Relaxed surfaces of Na3K3Zn2Be4P6 (C2/m)

Miller indices refer to the conventional cell with roughly a = 6.6 Å, b = 11.4 Å, c = 9.5 Å, beta = 90.1°. A slab's termination, or an adsorbate's site, needn't be the most stable one. Unless it was free, the lattice is the bulk crystal's, which may come from another functional.

A (001) slab (16 Be, 12 K, 12 Na, 24 P and 8 Zn atoms), relaxed in r2SCAN with the first 42 atoms held:
72
Lattice="6.6071 0 0 -0.001 11.4433 0 0 0 34.525" pbc="T T F"
Na 0 0 12.521
Na 3.329 1.893 12.521
Na 6.581 3.829 12.521
Na 3.303 5.722 12.521
Na 0.025 7.614 12.521
Na 3.277 9.551 12.521
Be 4.405 0.002 14.669
Zn 1.101 1.908 14.653
P 5.381 1.908 14.705
Be 4.406 3.815 14.669
P 2.265 3.924 14.683
P 5.569 5.614 14.705
Be 1.101 5.723 14.669
P 2.077 7.63 14.705
Zn 4.404 7.629 14.653
Be 1.102 9.537 14.669
P 5.569 9.646 14.683
P 2.265 11.336 14.705
K 0 0 17.262
K 3.296 1.912 17.262
K 0.008 3.81 17.262
K 3.303 5.722 17.262
K 6.599 7.634 17.262
K 3.311 9.532 17.262
P 4.342 0.109 19.82
P 1.038 1.798 19.842
P 4.53 3.814 19.82
P 1.038 5.83 19.82
P 4.341 7.52 19.842
P 1.226 9.536 19.82
Be 2.203 -0.001 19.856
Be 5.505 1.907 19.856
Zn 2.202 3.815 19.872
Be 5.506 5.721 19.856
Be 2.201 7.629 19.856
Zn 5.505 9.537 19.872
Na 0.001 0.001 22.004
Na 3.329 1.894 22.004
Na 6.582 3.83 22.004
Na 3.304 5.723 22.004
Na 0.025 7.615 22.004
Na 3.278 9.552 22.004
K 3.309 1.539 8.027
K 0.015 3.834 8.015
K 6.567 7.902 8.042
P 1.044 1.784 10.283
Zn 2.221 3.831 10.313
P 4.531 3.785 10.29
Be 5.483 5.726 10.334
P 1.036 5.834 10.261
Be 2.232 7.636 10.322
Be 5.512 1.864 10.378
P 4.351 7.514 10.394
P 1.223 9.524 10.402
Zn 5.49 9.557 10.426
Be 2.19 11.397 10.399
P 4.337 0.094 10.499
P 2.267 3.923 24.009
P 5.376 1.901 24.097
Zn 1.111 1.958 24.123
Be 4.411 3.783 24.086
Be 4.383 0.024 24.155
P 5.563 5.585 24.151
Be 1.075 5.699 24.192
Zn 4.438 7.593 24.184
Be 1.082 9.512 24.238
P 5.553 9.649 24.226
P 2.239 11.339 24.237
P 2.072 7.606 24.306
K 6.583 0.322 26.488
K 3.34 5.398 26.478
K 3.33 9.481 26.509

A (001) slab (16 Be, 12 K, 12 Na, 24 P and 8 Zn atoms), relaxed in r2SCAN:
72
Lattice="6.6071 0 0 -0.001 11.4433 0 0 0 34.525" pbc="T T F"
K 6.489 0 8.061
K 6.527 3.81 8.085
K 6.446 7.64 8.065
P 1.221 9.537 10.209
Be 2.226 0.006 10.261
P 1.042 1.811 10.302
Zn 2.254 3.815 10.29
P 1.042 5.821 10.268
Be 2.226 7.626 10.26
P 4.338 0.122 10.388
Be 5.489 1.913 10.423
Be 5.49 5.72 10.427
P 4.339 7.512 10.44
Zn 5.461 9.541 10.425
P 4.538 3.817 10.459
Na 0.011 0.005 12.501
Na 3.315 1.902 12.513
Na 0.014 3.832 12.526
Na 3.285 5.713 12.514
Na 0.039 7.613 12.498
Na 3.244 9.551 12.485
Zn 4.407 7.631 14.634
Be 4.406 0.001 14.657
Zn 1.1 1.906 14.657
P 5.381 1.907 14.712
Be 4.409 3.816 14.665
P 2.265 3.924 14.69
P 5.571 5.615 14.714
Be 1.099 5.725 14.673
P 2.076 7.631 14.698
Be 1.098 9.536 14.664
P 5.568 9.647 14.679
P 2.263 11.334 14.694
K 3.296 1.911 17.259
K 0.007 3.811 17.266
K 3.307 5.727 17.261
K 6.597 7.636 17.267
K 3.313 9.53 17.258
K 6.603 11.439 17.264
P 4.34 0.107 19.811
P 1.039 1.799 19.835
P 4.529 3.815 19.813
P 1.04 5.832 19.831
P 4.342 7.519 19.846
P 1.226 9.535 19.827
Be 5.502 1.907 19.86
Zn 2.204 3.816 19.868
Be 5.505 5.722 19.868
Be 2.205 7.63 19.861
Zn 5.503 9.535 19.891
Be 2.203 11.441 19.852
Na 0.018 0.01 22.011
Na 3.289 1.891 21.999
Na 6.596 3.821 22.012
Na 3.293 5.718 22.024
Na 0.058 7.615 22.04
Na 3.264 9.553 22.027
Be 4.421 0.003 24.098
P 5.373 1.906 24.066
Be 4.422 3.809 24.102
P 5.573 5.6 24.137
Zn 4.449 7.625 24.1
P 5.571 9.654 24.085
Zn 1.049 1.907 24.235
P 2.262 3.911 24.223
Be 1.078 5.716 24.263
P 2.081 7.629 24.316
Be 1.076 9.539 24.265
P 2.26 11.345 24.257
K 3.384 1.913 26.44
K 3.422 5.722 26.464
K 3.463 9.526 26.459

A (001) slab (8 Be, 6 K, 6 Na, 12 P and 4 Zn atoms), relaxed in r2SCAN with the first 18 atoms held:
36
Lattice="6.6066 0 0 -3.3033 5.7221 0 0 0 32.3935" pbc="T T F"
K -0.001 0 12.521
K 3.303 1.898 12.521
K -0.001 3.824 12.521
Zn 2.202 0 15.131
P 4.53 0 15.101
Be -1.101 1.908 15.115
P 1.038 2.016 15.079
P 4.342 3.706 15.079
Be 2.203 3.814 15.115
Na 6.606 0 17.262
Na 3.302 1.937 17.262
Na -0.001 3.785 17.262
P 2.074 0 19.424
Zn 4.403 0 19.394
Be 1.099 1.908 19.41
P -1.041 2.016 19.446
P 2.263 3.706 19.446
Be 4.402 3.814 19.41
Na 0.002 0 7.72
Na 3.304 1.908 7.72
Na 0.001 3.814 7.72
Zn 4.406 0 9.824
P 2.072 0 9.858
Be 1.102 1.908 9.867
P -1.035 2.02 9.855
P 2.268 3.702 9.855
Be -2.202 3.814 9.867
K 0.016 0 22.076
K 3.29 1.893 22.077
K -0.013 3.829 22.077
P 4.523 0 24.537
P 1.036 2.013 24.55
P 4.34 3.709 24.55
Be 5.501 1.907 24.748
Be 2.198 3.815 24.748
Zn 2.199 0 24.785
